Relaxed crystal structures

CsHg4P3 (P4/mmm), relaxed in r2SCAN+rVV10:
{"group": "P4/mmm", "cell": {"a": 4.543, "c": 10.028}, "sites": [["Cs", "1a", 0, 0, 0], ["Hg", "4i", 0, 0.5, 0.3333], ["P", "1b", 0, 0, 0.5], ["P", "2h", 0.5, 0.5, 0.201]]}

CsCd4Sb3 (Cmcm), relaxed in r2SCAN+rVV10:
{"group": "Cmcm", "cell": {"a": 4.819, "b": 15.07, "c": 13.866}, "sites": [["Cs", "4c", 0, 0.8077, 0.25], ["Cd", "8f", 0, 0.5289, 0.1366], ["Cd", "8f", 0, 0.1678, 0.0605], ["Sb", "4c", 0, 0.0856, 0.25], ["Sb", "8f", 0, 0.3633, 0.0448]]}

KCd4As3 (P4/mmm), relaxed in r2SCAN+rVV10:
{"group": "P4/mmm", "cell": {"a": 4.453, "c": 10.428}, "sites": [["K", "1a", 0, 0, 0], ["Cd", "4i", 0, 0.5, 0.3294], ["As", "1b", 0, 0, 0.5], ["As", "2h", 0.5, 0.5, 0.1822]]}
